Relaxed structures from a DFT study of Ti(CH3)2(NH3)Cp2 adsorbed on N/Ti-terminated TiN(100)

They can include metastable forms and reference structures, such as a clean host or a free molecule. Learned potentials proposed many of the starting structures, and made any amorphous part.

A slab (C12H19N61Ti61, net moment 0.5 μB), relaxed in rev-vdW-DF2 with the first 60 atoms held:
153
Lattice="12.3329 0 0 -5.8037 10.882 0 0 0 27.5" pbc="T T F"
N 0.01 0 6
Ti 7.627 0.363 6
N 2.912 0.726 6
Ti 10.529 1.088 6
N 5.814 1.451 6
Ti 1.098 1.814 6
N 8.716 2.176 6
Ti 4 2.539 6
N -0.715 2.902 6
Ti 6.902 3.265 6
N 2.186 3.627 6
Ti 9.804 3.99 6
N 5.088 4.353 6
Ti 0.373 4.715 6
N 7.99 5.078 6
Ti 3.275 5.441 6
N -1.441 5.804 6
Ti 6.177 6.167 6
N 1.461 6.529 6
Ti -3.255 6.892 6
N 4.363 7.255 6
Ti -0.353 7.617 6
N 7.265 7.98 6
Ti 2.549 8.343 6
N -2.166 8.706 6
Ti 5.451 9.068 6
N 0.736 9.431 6
Ti -3.98 9.794 6
N 3.637 10.156 6
Ti -1.078 10.519 6
Ti 0.01 0 8.115
N 7.627 0.363 8.115
Ti 2.912 0.726 8.115
N 10.529 1.088 8.115
Ti 5.814 1.451 8.115
N 1.098 1.814 8.115
Ti 8.716 2.176 8.115
N 4 2.539 8.115
Ti -0.715 2.902 8.115
N 6.902 3.265 8.115
Ti 2.186 3.627 8.115
N 9.804 3.99 8.115
Ti 5.088 4.353 8.115
N 0.373 4.715 8.115
Ti 7.99 5.078 8.115
N 3.275 5.441 8.115
Ti -1.441 5.804 8.115
N 6.177 6.167 8.115
Ti 1.461 6.529 8.115
N -3.255 6.892 8.115
Ti 4.363 7.255 8.115
N -0.353 7.617 8.115
Ti 7.265 7.98 8.115
N 2.549 8.343 8.115
Ti -2.166 8.706 8.115
N 5.451 9.068 8.115
Ti 0.736 9.431 8.115
N -3.98 9.794 8.115
Ti 3.637 10.156 8.115
N -1.078 10.519 8.115
Ti 7.626 0.363 10.221
N 2.912 0.723 10.247
Ti 10.531 1.085 10.223
N 5.815 1.454 10.248
Ti 1.101 1.812 10.223
N 8.717 2.18 10.248
Ti 4.003 2.541 10.226
N -0.716 2.903 10.248
Ti 6.904 3.276 10.232
N 2.187 3.628 10.25
Ti 9.802 4.007 10.241
N 5.089 4.354 10.249
Ti 0.368 4.721 10.23
N 7.99 5.079 10.239
Ti 3.278 5.44 10.23
Ti 6.183 6.166 10.21
N 1.462 6.529 10.249
Ti -3.257 6.881 10.235
N 4.362 7.255 10.246
Ti -0.358 7.607 10.231
Ti 2.548 8.343 10.225
N -2.169 8.703 10.247
Ti 5.455 9.065 10.231
N 0.733 9.429 10.247
Ti -3.986 9.787 10.231
N 3.637 10.156 10.248
Ti -1.078 10.521 10.22
N -5.793 10.88 10.25
N -1.442 5.804 10.251
N 7.266 7.978 10.251
Ti 2.912 0.725 12.242
Ti 5.812 1.452 12.239
Ti 8.717 2.175 12.237
Ti -0.712 2.898 12.238
Ti 2.191 3.627 12.243
Ti 1.463 6.53 12.245
Ti 4.367 7.252 12.248
Ti -2.167 8.709 12.236
Ti 0.735 9.431 12.241
Ti 3.636 10.155 12.242
Ti -5.792 10.877 12.245
Ti 5.093 4.363 12.26
Ti 7.97 5.088 12.276
Ti -1.437 5.809 12.291
N 6.164 6.169 12.292
N -3.245 6.898 12.344
Ti 7.255 7.966 12.279
N 7.628 0.363 12.394
N 10.53 1.088 12.396
N 1.099 1.813 12.395
N 4.001 2.537 12.399
N 6.902 3.256 12.38
N 9.801 3.979 12.389
N 0.379 4.711 12.389
N 3.274 5.442 12.394
N -0.348 7.625 12.384
N 2.547 8.345 12.396
N 5.446 9.071 12.39
N -3.978 9.793 12.403
N -1.077 10.52 12.391
H -1.761 5.109 14.415
H 8.515 4.985 14.557
C 7.621 5.531 14.896
H -4.062 7.697 14.89
H -1.937 6.84 14.957
C 7.469 6.962 14.972
C 6.335 4.955 15.14
H 6.116 3.887 15.159
H 8.552 2.599 15.293
C -1.678 5.813 15.269
C 6.127 7.234 15.281
C 5.427 5.997 15.383
H 5.7 8.224 15.436
H -0.635 5.804 15.621
H 4.366 5.88 15.604
H -1.161 3.097 15.714
C 9.007 2.895 16.239
C 10.382 3.162 16.458
Ti 9.192 5.207 16.789
H 6.592 6.097 17.347
C 8.313 3.114 17.458
H 7.24 3.008 17.606
H -2.33 7.548 17.655
C -1.79 3.553 17.811
N 7.465 6.12 17.897
H -0.98 6.462 18.052
C -2.076 6.554 18.081
H 7.662 7.099 18.119
H -0.86 3.854 18.283
C 9.265 3.52 18.431
H 7.303 5.639 18.785
H -2.394 6.549 19.14
H 9.058 3.783 19.466

A slab (C12H19N61Ti61, net moment 0.6 μB), relaxed in rev-vdW-DF2 with the first 60 atoms held:
153
Lattice="12.3329 0 0 -5.8037 10.882 0 0 0 27.5" pbc="T T F"
N 0.01 0 6
Ti 7.627 0.363 6
N 2.912 0.726 6
Ti 10.529 1.088 6
N 5.814 1.451 6
Ti 1.098 1.814 6
N 8.716 2.176 6
Ti 4 2.539 6
N -0.715 2.902 6
Ti 6.902 3.265 6
N 2.186 3.627 6
Ti 9.804 3.99 6
N 5.088 4.353 6
Ti 0.373 4.715 6
N 7.99 5.078 6
Ti 3.275 5.441 6
N -1.441 5.804 6
Ti 6.177 6.167 6
N 1.461 6.529 6
Ti -3.255 6.892 6
N 4.363 7.255 6
Ti -0.353 7.617 6
N 7.265 7.98 6
Ti 2.549 8.343 6
N -2.166 8.706 6
Ti 5.451 9.068 6
N 0.736 9.431 6
Ti -3.98 9.794 6
N 3.637 10.156 6
Ti -1.078 10.519 6
Ti 0.01 0 8.115
N 7.627 0.363 8.115
Ti 2.912 0.726 8.115
N 10.529 1.088 8.115
Ti 5.814 1.451 8.115
N 1.098 1.814 8.115
Ti 8.716 2.176 8.115
N 4 2.539 8.115
Ti -0.715 2.902 8.115
N 6.902 3.265 8.115
Ti 2.186 3.627 8.115
N 9.804 3.99 8.115
Ti 5.088 4.353 8.115
N 0.373 4.715 8.115
Ti 7.99 5.078 8.115
N 3.275 5.441 8.115
Ti -1.441 5.804 8.115
N 6.177 6.167 8.115
Ti 1.461 6.529 8.115
N -3.255 6.892 8.115
Ti 4.363 7.255 8.115
N -0.353 7.617 8.115
Ti 7.265 7.98 8.115
N 2.549 8.343 8.115
Ti -2.166 8.706 8.115
N 5.451 9.068 8.115
Ti 0.736 9.431 8.115
N -3.98 9.794 8.115
Ti 3.637 10.156 8.115
N -1.078 10.519 8.115
N 0.011 0.001 10.248
Ti 7.619 0.356 10.232
N 2.911 0.726 10.246
Ti 10.528 1.089 10.221
N 5.813 1.45 10.249
Ti 1.097 1.814 10.225
N 8.714 2.173 10.248
Ti 4.002 2.537 10.23
N -0.715 2.905 10.247
Ti 6.902 3.261 10.226
N 2.187 3.626 10.249
Ti 9.802 3.989 10.22
N 5.088 4.352 10.25
Ti 0.38 4.726 10.23
N 7.992 5.079 10.247
Ti 3.268 5.443 10.23
N -1.44 5.807 10.247
Ti 6.179 6.165 10.224
Ti -3.251 6.9 10.231
N 4.361 7.255 10.248
Ti -0.344 7.625 10.234
N 7.267 7.981 10.25
Ti 2.533 8.336 10.241
Ti 5.455 9.068 10.223
N 0.735 9.431 10.24
Ti -3.975 9.792 10.231
N 3.635 10.153 10.248
Ti -1.074 10.513 10.21
N 1.46 6.529 10.251
N -2.164 8.706 10.251
Ti 0.011 0.002 12.242
Ti 2.916 0.723 12.248
Ti 8.714 2.177 12.239
Ti -0.716 2.902 12.24
Ti 2.186 3.625 12.245
Ti 5.091 4.349 12.243
Ti 7.991 5.078 12.242
Ti -1.445 5.802 12.236
Ti 4.368 7.253 12.239
Ti 7.27 7.981 12.245
Ti 3.639 10.156 12.237
Ti 5.807 1.442 12.259
Ti 1.458 6.524 12.291
N -0.354 7.607 12.343
Ti -2.158 8.721 12.28
Ti 0.718 9.444 12.276
N -1.086 10.53 12.292
N 7.635 0.367 12.38
N 10.53 1.088 12.394
N 1.096 1.814 12.396
N 3.999 2.54 12.394
N 6.904 3.265 12.399
N 9.803 3.989 12.391
N 0.368 4.707 12.384
N 3.281 5.437 12.389
N 6.178 6.167 12.395
N -3.253 6.89 12.403
N 2.558 8.351 12.39
N 5.451 9.068 12.396
N -3.984 9.797 12.39
H 1.929 7.128 14.421
H 1.058 9 14.559
H 0.299 6.486 14.927
H -1.457 7.953 14.886
C 0.158 9.536 14.896
C -1.179 9.004 14.968
C 5.874 0.059 15.142
H 6.717 0.75 15.163
C 1.325 6.722 15.26
H 3.229 9.996 15.293
C -2.045 10.066 15.276
C 4.528 0.379 15.382
H -3.121 9.983 15.428
H 4.137 1.372 15.603
H 1.804 5.796 15.612
H 3.963 7.449 15.803
C 3.151 9.484 16.253
C 3.532 8.145 16.518
Ti 1.165 8.288 16.791
H -0.841 10.172 17.343
C 2.616 10.038 17.446
H 8.024 0.163 17.558
H -0.544 6.482 17.622
C 3.228 7.862 17.873
N -0.454 9.39 17.894
H 1.037 5.779 18.03
C 0.45 6.709 18.062
H -1.228 8.758 18.115
H 3.373 6.911 18.377
C 2.665 9.033 18.448
H -0.108 9.759 18.783
H 0.297 6.985 19.121
H 2.315 9.126 19.474

A slab (C12H19N61Ti61, net moment 0.5 μB), relaxed in rev-vdW-DF2 with the first 60 atoms held:
153
Lattice="12.3329 0 0 -5.8037 10.882 0 0 0 27.5" pbc="T T F"
N 0.01 0 6
Ti 7.627 0.363 6
N 2.912 0.726 6
Ti 10.529 1.088 6
N 5.814 1.451 6
Ti 1.098 1.814 6
N 8.716 2.176 6
Ti 4 2.539 6
N -0.715 2.902 6
Ti 6.902 3.265 6
N 2.186 3.627 6
Ti 9.804 3.99 6
N 5.088 4.353 6
Ti 0.373 4.715 6
N 7.99 5.078 6
Ti 3.275 5.441 6
N -1.441 5.804 6
Ti 6.177 6.167 6
N 1.461 6.529 6
Ti -3.255 6.892 6
N 4.363 7.255 6
Ti -0.353 7.617 6
N 7.265 7.98 6
Ti 2.549 8.343 6
N -2.166 8.706 6
Ti 5.451 9.068 6
N 0.736 9.431 6
Ti -3.98 9.794 6
N 3.637 10.156 6
Ti -1.078 10.519 6
Ti 0.01 0 8.115
N 7.627 0.363 8.115
Ti 2.912 0.726 8.115
N 10.529 1.088 8.115
Ti 5.814 1.451 8.115
N 1.098 1.814 8.115
Ti 8.716 2.176 8.115
N 4 2.539 8.115
Ti -0.715 2.902 8.115
N 6.902 3.265 8.115
Ti 2.186 3.627 8.115
N 9.804 3.99 8.115
Ti 5.088 4.353 8.115
N 0.373 4.715 8.115
Ti 7.99 5.078 8.115
N 3.275 5.441 8.115
Ti -1.441 5.804 8.115
N 6.177 6.167 8.115
Ti 1.461 6.529 8.115
N -3.255 6.892 8.115
Ti 4.363 7.255 8.115
N -0.353 7.617 8.115
Ti 7.265 7.98 8.115
N 2.549 8.343 8.115
Ti -2.166 8.706 8.115
N 5.451 9.068 8.115
Ti 0.736 9.431 8.115
N -3.98 9.794 8.115
Ti 3.637 10.156 8.115
N -1.078 10.519 8.115
N 0.011 0.003 10.247
Ti 7.627 0.359 10.227
N 2.913 0.725 10.25
Ti 10.527 1.087 10.219
Ti 1.106 1.825 10.232
N 8.716 2.176 10.247
Ti 3.993 2.543 10.231
N -0.715 2.905 10.243
Ti 6.904 3.263 10.224
Ti 9.805 3.995 10.231
Ti 0.385 4.723 10.233
N 7.991 5.078 10.249
Ti 3.26 5.435 10.24
N -1.439 5.804 10.246
Ti 6.179 6.166 10.224
N 1.461 6.53 10.245
Ti -3.252 6.892 10.23
N 4.361 7.251 10.249
Ti -0.348 7.615 10.21
N 7.265 7.981 10.248
Ti 2.541 8.336 10.231
N -2.167 8.706 10.247
Ti 5.45 9.068 10.22
N 0.735 9.431 10.25
Ti -3.98 9.794 10.225
N 3.635 10.153 10.247
Ti -1.076 10.516 10.232
N 5.813 1.45 10.25
N 2.187 3.628 10.252
N 5.087 4.353 10.251
Ti 2.912 0.723 12.245
Ti 5.815 1.447 12.244
Ti 8.714 2.175 12.242
Ti -0.723 2.897 12.229
Ti 5.091 4.351 12.244
Ti 7.993 5.078 12.244
Ti 4.364 7.253 12.239
Ti 7.267 7.982 12.241
Ti 3.636 10.157 12.239
Ti -5.795 10.88 12.239
Ti 2.19 3.631 12.295
N 0.369 4.707 12.338
Ti -1.437 5.817 12.261
Ti 1.448 6.548 12.286
N -0.362 7.623 12.291
Ti -2.16 8.703 12.25
Ti 0.731 9.422 12.264
N 7.629 0.363 12.399
N 10.529 1.087 12.393
N 1.092 1.805 12.382
N 4.005 2.536 12.39
N 6.902 3.264 12.394
N 9.805 3.988 12.409
N 3.282 5.449 12.394
N 6.178 6.166 12.394
N -3.258 6.894 12.39
N 2.56 8.351 12.371
N 5.452 9.068 12.393
N -3.982 9.795 12.398
N -1.079 10.519 12.396
H 1.281 3.506 14.39
H -0.228 5.085 14.653
H 2.072 6.557 14.791
H 2.683 4.527 14.947
C 1.048 6.922 14.897
C -0.141 6.122 14.99
C 1.929 3.778 15.248
C 0.675 8.263 15.156
H 1.362 9.107 15.244
C -1.232 6.993 15.259
H -1.918 3.641 15.448
H -2.275 6.695 15.357
C -0.725 8.304 15.373
H 2.452 2.87 15.584
H -1.308 9.2 15.591
H 0.023 1.811 15.828
C -1.366 3.475 16.374
C -0.345 2.512 16.573
Ti 0.665 4.671 16.806
H 0.03 7.358 17.336
C -1.528 4.206 17.58
H 3.086 5.356 17.561
H -2.226 5.024 17.739
C 0.132 2.646 17.901
N 0.507 6.636 17.898
H 2.986 3.629 17.974
C 2.437 4.581 18.021
H 1.438 6.989 18.133
H 0.934 2.07 18.355
C -0.602 3.689 18.526
H -0.001 6.531 18.78
H 2.296 4.846 19.084
H -0.457 4.04 19.546

A slab (C12H19N61Ti61, net moment 0.6 μB), relaxed in rev-vdW-DF2 with the first 60 atoms held:
153
Lattice="12.3329 0 0 -5.8037 10.882 0 0 0 27.5" pbc="T T F"
N 0.01 0 6
Ti 7.627 0.363 6
N 2.912 0.726 6
Ti 10.529 1.088 6
N 5.814 1.451 6
Ti 1.098 1.814 6
N 8.716 2.176 6
Ti 4 2.539 6
N -0.715 2.902 6
Ti 6.902 3.265 6
N 2.186 3.627 6
Ti 9.804 3.99 6
N 5.088 4.353 6
Ti 0.373 4.715 6
N 7.99 5.078 6
Ti 3.275 5.441 6
N -1.441 5.804 6
Ti 6.177 6.167 6
N 1.461 6.529 6
Ti -3.255 6.892 6
N 4.363 7.255 6
Ti -0.353 7.617 6
N 7.265 7.98 6
Ti 2.549 8.343 6
N -2.166 8.706 6
Ti 5.451 9.068 6
N 0.736 9.431 6
Ti -3.98 9.794 6
N 3.637 10.156 6
Ti -1.078 10.519 6
Ti 0.01 0 8.115
N 7.627 0.363 8.115
Ti 2.912 0.726 8.115
N 10.529 1.088 8.115
Ti 5.814 1.451 8.115
N 1.098 1.814 8.115
Ti 8.716 2.176 8.115
N 4 2.539 8.115
Ti -0.715 2.902 8.115
N 6.902 3.265 8.115
Ti 2.186 3.627 8.115
N 9.804 3.99 8.115
Ti 5.088 4.353 8.115
N 0.373 4.715 8.115
Ti 7.99 5.078 8.115
N 3.275 5.441 8.115
Ti -1.441 5.804 8.115
N 6.177 6.167 8.115
Ti 1.461 6.529 8.115
N -3.255 6.892 8.115
Ti 4.363 7.255 8.115
N -0.353 7.617 8.115
Ti 7.265 7.98 8.115
N 2.549 8.343 8.115
Ti -2.166 8.706 8.115
N 5.451 9.068 8.115
Ti 0.736 9.431 8.115
N -3.98 9.794 8.115
Ti 3.637 10.156 8.115
N -1.078 10.519 8.115
N 0.013 0 10.249
Ti 7.63 0.361 10.222
N 2.913 0.728 10.249
Ti 10.532 1.086 10.225
N 5.812 1.454 10.249
Ti 1.106 1.823 10.23
N 8.715 2.177 10.248
Ti 3.996 2.555 10.239
N -0.715 2.901 10.249
Ti 6.897 3.273 10.229
Ti 9.802 3.992 10.228
N 5.09 4.353 10.246
Ti 0.382 4.707 10.23
N 7.99 5.078 10.248
Ti 3.28 5.429 10.234
N -1.441 5.802 10.249
Ti 6.173 6.162 10.209
N 1.461 6.529 10.243
Ti -3.262 6.891 10.23
N 4.361 7.252 10.246
Ti -0.358 7.619 10.222
N 7.262 7.98 10.247
Ti 2.554 8.342 10.23
N -2.17 8.706 10.248
Ti 5.449 9.063 10.229
N 0.735 9.431 10.247
Ti -3.981 9.793 10.225
N 3.64 10.155 10.249
Ti -1.08 10.519 10.222
N 2.188 3.628 10.253
Ti 2.913 0.725 12.245
Ti 5.814 1.45 12.239
Ti 8.718 2.177 12.24
Ti -0.715 2.901 12.244
Ti -1.447 5.802 12.242
Ti 1.454 6.537 12.228
Ti -2.17 8.706 12.243
Ti 0.734 9.432 12.241
Ti 3.636 10.152 12.244
Ti -5.792 10.88 12.243
Ti 2.191 3.626 12.297
Ti 5.107 4.365 12.285
Ti 7.98 5.083 12.262
N 3.265 5.445 12.336
N 6.182 6.176 12.288
Ti 4.375 7.249 12.262
Ti 7.261 7.974 12.251
N 7.628 0.361 12.395
N 10.529 1.087 12.395
N 1.095 1.809 12.388
N 4.009 2.533 12.393
N 6.91 3.254 12.372
N 9.804 3.988 12.402
N 0.363 4.723 12.384
N -3.255 6.893 12.395
N -0.355 7.618 12.395
N 2.546 8.342 12.411
N 5.452 9.072 12.388
N -3.979 9.795 12.395
N -1.077 10.518 12.393
H 1.988 4.527 14.411
H 3.628 6.023 14.654
H 5.139 3.748 14.804
H 3.114 3.177 14.888
C 5.487 4.779 14.9
C 4.67 5.956 14.982
C 2.333 3.875 15.237
H 7.676 4.499 15.247
C 6.822 5.173 15.154
C 5.525 7.062 15.238
H 1.92 7.525 15.316
H 5.212 8.102 15.328
C 6.843 6.576 15.358
H 1.472 3.285 15.589
H 7.73 7.174 15.572
H 0.245 5.539 16.043
C 1.866 7.057 16.3
C 0.983 6.015 16.684
Ti 3.208 5.152 16.797
H 5.898 5.801 17.315
C 2.686 7.377 17.415
H 3.474 8.126 17.433
H 3.92 2.747 17.56
N 5.173 5.343 17.89
H 2.193 2.822 17.977
C 3.137 3.386 18.02
C 1.256 5.683 18.033
H 5.524 4.419 18.155
C 2.305 6.526 18.486
H 0.766 4.907 18.614
H 5.069 5.879 18.754
H 3.403 3.535 19.083
H 2.747 6.503 19.481
